Relaxed structures from a DFT study of these cases:
- solid Mo(C5H15N2Si)(NtBu)2Br (C5H15N2Si has SMILES CN(C)[N-][Si](C)(C)C); molecular crystal, 4 formula units per primitive cell, hypothetical packing copied from the W analogue, an ordered model of a disordered crystal
- gaseous Mo(C5H15N2Si)(NtBu)2Br (C5H15N2Si has SMILES CN(C)[N-][Si](C)(C)C); 4 formula units per primitive cell, hypothetical packing copied from the W analogue, an ordered model of a disordered crystal

They can include metastable forms, forms that only their symmetry keeps from distorting, and reference structures, such as a clean host or a free molecule. Many lattices were held, and may come from another functional.

The crystal (MoSiC13H33N4Br), relaxed in rev-vdW-DF2 with the lattice free:
{"group": "P2_1/c", "cell": {"a": 14.663, "b": 10.228, "c": 14.453, "beta": 101.33}, "sites": [["Br", "4e", 0.1398, 0.122, 0.2159], ["C", "4e", 0.0206, 0.67, 0.5145], ["C", "4e", 0.033, 0.7037, 0.6837], ["C", "4e", 0.1177, 0.0165, 0.6029], ["C", "4e", 0.1609, 0.6234, 0.9275], ["C", "4e", 0.2411, 0.0267, 0.8629], ["C", "4e", 0.2555, 0.2247, 0.9686], ["C", "4e", 0.2759, 0.0775, 0.9638], ["C", "4e", 0.3172, 0.5847, 0.0992], ["C", "4e", 0.3806, 0.0528, 0.9948], ["C", "4e", 0.4044, 0.7092, 0.8395], ["C", "4e", 0.4104, 0.5864, 0.7792], ["C", "4e", 0.421, 0.0356, 0.3428], ["C", "4e", 0.4928, 0.5989, 0.7284], ["H", "4e", 0.0051, 0.2031, 0.3315], ["H", "4e", 0.0094, 0.2319, 0.5029], ["H", "4e", 0.0166, 0.1248, 0.8106], ["H", "4e", 0.0368, 0.1015, 0.9839], ["H", "4e", 0.0428, 0.5017, 0.0782], ["H", "4e", 0.0595, 0.639, 0.4607], ["H", "4e", 0.0831, 0.7124, 0.7504], ["H", "4e", 0.0855, 0.6252, 0.8997], ["H", "4e", 0.1313, 0.0194, 0.6805], ["H", "4e", 0.1338, 0.1142, 0.5781], ["H", "4e", 0.1653, 0.0403, 0.8422], ["H", "4e", 0.1803, 0.2438, 0.9474], ["H", "4e", 0.1892, 0.5384, 0.8954], ["H", "4e", 0.1911, 0.7126, 0.9028], ["H", "4e", 0.2566, 0.5782, 0.358], ["H", "4e", 0.2745, 0.0808, 0.8124], ["H", "4e", 0.2793, 0.2393, 0.5412], ["H", "4e", 0.2912, 0.221, 0.4203], ["H", "4e", 0.3363, 0.5717, 0.1761], ["H", "4e", 0.3381, 0.004, 0.5651], ["H", "4e", 0.3447, 0.7018, 0.875], ["H", "4e", 0.3575, 0.6678, 0.0795], ["H", "4e", 0.3616, 0.0426, 0.3789], ["H", "4e", 0.3959, 0.7025, 0.2952], ["H", "4e", 0.396, 0.5526, 0.4936], ["H", "4e", 0.4053, 0.0889, 0.0671], ["H", "4e", 0.4192, 0.1035, 0.9471], ["H", "4e", 0.4226, 0.1248, 0.3004], ["H", "4e", 0.4425, 0.1196, 0.7205], ["H", "4e", 0.4685, 0.7197, 0.8937], ["H", "4e", 0.4803, 0.6794, 0.6768], ["H", "4e", 0.4858, 0.0299, 0.3963], ["H", "4e", 0.4976, 0.0081, 0.8095], ["Mo", "4e", 0.2157, 0.5567, 0.6361], ["N", "4e", 0.0831, 0.6717, 0.6079], ["N", "4e", 0.169, 0.7389, 0.6146], ["N", "4e", 0.2243, 0.0116, 0.026], ["N", "4e", 0.3252, 0.5716, 0.7106], ["Si", "4e", 0.1895, 0.6136, 0.0598]]}

A free molecule (1 Br, 13 C, 33 H, 1 Mo, 4 N and 1 Si atoms), relaxed in rev-vdW-DF2:
53
pbc="F F F"
H 3.405 0.978 -1.14
H 3.712 2.262 -2.347
H 2.929 0.731 -2.843
H 0.739 3.545 -0.382
H 2.402 3.932 -0.909
H 2.125 2.653 0.305
H 0.919 1.977 -3.802
H 1.719 3.521 -3.371
H 0.059 3.175 -2.8
H -4.384 0.282 -1.092
H -4.627 2.015 -0.713
H -3.461 1.521 -1.98
H -2.751 3.32 0.48
H -1.617 2.816 -0.81
H -1.226 2.481 0.896
H -4.094 1.529 1.753
H -3.842 -0.197 1.358
H -2.556 0.73 2.182
H 0.992 -4.287 -0.536
H 1.352 -3.021 -1.761
H -0.135 -4.001 -1.914
H -0.895 -3.859 1.078
H -1.988 -3.596 -0.322
H -1.802 -2.303 0.898
H 1.601 -4.066 2.025
H 2.725 -3.191 3.083
H 3.043 -3.279 1.332
H 3.176 -0.122 1.159
H 2.884 -0.016 2.917
H 1.814 0.842 1.78
H -0.701 -0.592 3.002
H 0.437 -1.302 4.172
H -0.664 -2.354 3.257
Br -0.805 -1.085 -3.433
N 0.724 1.019 -1.35
N -1.845 0.142 -0.359
N 0.628 -1.553 0.221
C 3.005 1.475 -2.037
C 1.725 3.116 -0.609
C 1.043 2.73 -3.01
C -3.881 1.256 -0.998
C -2.046 2.535 0.163
C -3.351 0.786 1.423
C 1.621 2.078 -1.74
C -2.763 1.183 0.057
C 0.553 -3.523 -1.203
C -1.282 -3.107 0.364
C 2.249 -3.177 2.089
C 2.394 -0.081 1.932
C -0.037 -1.452 3.188
N -0.188 -2.521 -0.425
Si 1.28 -1.582 1.85
Mo -0.315 -0.365 -1.078

A free molecule (1 Br, 13 C, 33 H, 1 Mo, 4 N and 1 Si atoms), relaxed in rev-vdW-DF2:
53
pbc="F F F"
H 3.062 1.728 -0.883
H 3.204 2.954 -2.175
H 2.892 1.242 -2.593
H -0.23 3.578 -0.704
H 1.355 4.33 -1.044
H 1.21 3.096 0.239
H 0.799 1.889 -3.904
H 1.122 3.61 -3.524
H -0.463 2.878 -3.128
H -4.849 0.643 0.984
H -4.467 -0.638 -0.206
H -3.788 -0.721 1.443
H -3.988 2.41 -0.682
H -3.602 1.111 -1.853
H -2.332 2.254 -1.345
H -2.984 2.301 1.689
H -1.978 0.902 2.158
H -1.343 2.104 1
H 1.74 -4.075 -0.611
H 1.844 -2.754 -1.826
H 0.563 -3.992 -1.974
H -0.183 -4.025 1.019
H -1.317 -3.947 -0.371
H -1.361 -2.659 0.868
H 2.376 -3.719 1.958
H 3.259 -2.639 3.054
H 3.615 -2.616 1.308
H 3.051 0.477 1.186
H 2.681 0.511 2.932
H 1.487 1.113 1.753
H -0.684 -0.914 2.928
H 0.582 -1.28 4.123
H -0.189 -2.601 3.218
Br -0.742 -1.278 -3.433
N 0.496 1.072 -1.406
N -1.839 -0.195 -0.311
N 0.886 -1.464 0.178
C 2.675 2.039 -1.865
C 0.853 3.391 -0.759
C 0.62 2.693 -3.175
C -4.062 -0.039 0.623
C -3.215 1.694 -1.003
C -2.247 1.567 1.324
C 1.159 2.291 -1.79
C -2.832 0.757 0.154
C 1.159 -3.4 -1.265
C -0.707 -3.346 0.32
C 2.808 -2.71 2.051
C 2.252 0.342 1.931
C 0.178 -1.566 3.137
N 0.255 -2.56 -0.469
Si 1.507 -1.371 1.817
Mo -0.284 -0.466 -1.099
